Relaxed crystal structures

Na3Ca2WO6 (C2/m), relaxed in r2SCAN+U:
{"group": "C2/m", "cell": {"a": 5.706, "b": 9.882, "c": 5.731, "beta": 109.55}, "sites": [["Na", "2a", 0, 0, 0], ["Na", "4g", 0, 0.3327, 0], ["Ca", "4h", 0, 0.17, 0.5], ["W", "2d", 0, 0.5, 0.5], ["O", "4i", 0.2863, 0, 0.6999], ["O", "8j", 0.2221, 0.3519, 0.7169]]}

NaW2O6 (P4/mmm), relaxed in r2SCAN+U:
{"group": "P4/mmm", "cell": {"a": 3.837, "c": 7.682}, "sites": [["Na", "1a", 0, 0, 0], ["W", "2h", 0.5, 0.5, 0.2547], ["O", "1c", 0.5, 0.5, 0], ["O", "1d", 0.5, 0.5, 0.5], ["O", "4i", 0, 0.5, 0.2448]]}

Na3W4O13 (I4/mmm), relaxed in r2SCAN+U:
{"group": "I4/mmm", "cell": {"a": 3.829, "c": 33.017}, "sites": [["Na", "2b", 0.5, 0.5, 0], ["Na", "4e", 0.5, 0.5, 0.1282], ["W", "4e", 0, 0, 0.0603], ["W", "4e", 0, 0, 0.1872], ["O", "2a", 0, 0, 0], ["O", "4e", 0, 0, 0.1151], ["O", "4e", 0, 0, 0.238], ["O", "8g", 0, 0.5, 0.0568], ["O", "8g", 0, 0.5, 0.1758]]}

Na3W4O13 (I4/mmm), no spin, relaxed in r2SCAN+U:
{"group": "I4/mmm", "cell": {"a": 3.829, "c": 33.033}, "sites": [["Na", "2a", 0, 0, 0], ["Na", "4e", 0, 0, 0.1285], ["W", "4e", 0, 0, 0.3128], ["W", "4e", 0, 0, 0.4397], ["O", "2b", 0, 0, 0.5], ["O", "4e", 0, 0, 0.2619], ["O", "4e", 0, 0, 0.385], ["O", "8g", 0, 0.5, 0.0568], ["O", "8g", 0, 0.5, 0.1758]]}

NaW2O6 (I4mm), relaxed in r2SCAN+U:
{"group": "I4mm", "cell": {"a": 3.81, "c": 33.323}, "sites": [["W", "2a", 0, 0, 0], ["O", "4b", 0, 0.5, 0.9906], ["O", "2a", 0, 0, 0.0524], ["W", "2a", 0, 0, 0.1141], ["O", "4b", 0, 0.5, 0.1142], ["O", "2a", 0, 0, 0.1728], ["Na", "2a", 0.5, 0.5, 0.1711], ["W", "2a", 0, 0, 0.232], ["O", "4b", 0, 0.5, 0.2291], ["O", "2a", 0, 0, 0.2867], ["Na", "2a", 0.5, 0.5, 0.2977], ["W", "2a", 0, 0, 0.3571], ["O", "4b", 0, 0.5, 0.3464], ["O", "2a", 0, 0, 0.4079]]}

Na2W4O13 (I4/mmm), relaxed in r2SCAN+U:
{"group": "I4/mmm", "cell": {"a": 3.815, "c": 32.577}, "sites": [["Na", "4e", 0.5, 0.5, 0.1232], ["W", "4e", 0, 0, 0.0587], ["W", "4e", 0, 0, 0.1859], ["O", "2a", 0, 0, 0], ["O", "4e", 0, 0, 0.1154], ["O", "4e", 0, 0, 0.2376], ["O", "8g", 0, 0.5, 0.0587], ["O", "8g", 0, 0.5, 0.1753]]}

NaW2O6 (Cmcm), relaxed in r2SCAN+U:
{"group": "Cmcm", "cell": {"a": 3.816, "b": 31.176, "c": 3.779}, "sites": [["Na", "4c", 0, 0.3792, 0.25], ["W", "4c", 0, 0.0444, 0.25], ["W", "4c", 0, 0.183, 0.25], ["O", "4c", 0, 0.9733, 0.25], ["O", "4c", 0, 0.5424, 0.25], ["O", "4c", 0, 0.1013, 0.25], ["O", "4c", 0, 0.6696, 0.25], ["O", "4c", 0, 0.8315, 0.25], ["O", "4c", 0, 0.2368, 0.25]]}

NaW2O6 (P4/m), relaxed in r2SCAN+U:
{"group": "P4/m", "cell": {"a": 12.25, "c": 3.825}, "sites": [["Na", "1a", 0, 0, 0], ["Na", "4j", 0.1968, 0.6359, 0], ["W", "2f", 0, 0.5, 0.5], ["W", "4k", 0.0775, 0.2071, 0.5], ["W", "4k", 0.4216, 0.7062, 0.5], ["O", "2e", 0, 0.5, 0], ["O", "4j", 0.0792, 0.2042, 0], ["O", "4j", 0.4228, 0.7083, 0], ["O", "4k", 0.285, 0.7819, 0.5], ["O", "4k", 0.3455, -0.0044, 0.5], ["O", "4k", 0.1571, 0.5057, 0.5], ["O", "4k", 0.1412, 0.0644, 0.5], ["O", "4k", 0.3566, 0.5687, 0.5]]}

NaW2O6 (Immm), relaxed in r2SCAN+U:
{"group": "Immm", "cell": {"a": 7.601, "b": 7.658, "c": 7.629}, "sites": [["Na", "2b", 0, 0.5, 0.5], ["Na", "2d", 0.5, 0, 0.5], ["W", "8k", 0.25, 0.25, 0.25], ["O", "8l", 0, 0.2341, 0.2766], ["O", "8m", 0.2745, 0, 0.2367], ["O", "8n", 0.2226, 0.2618, 0]]}
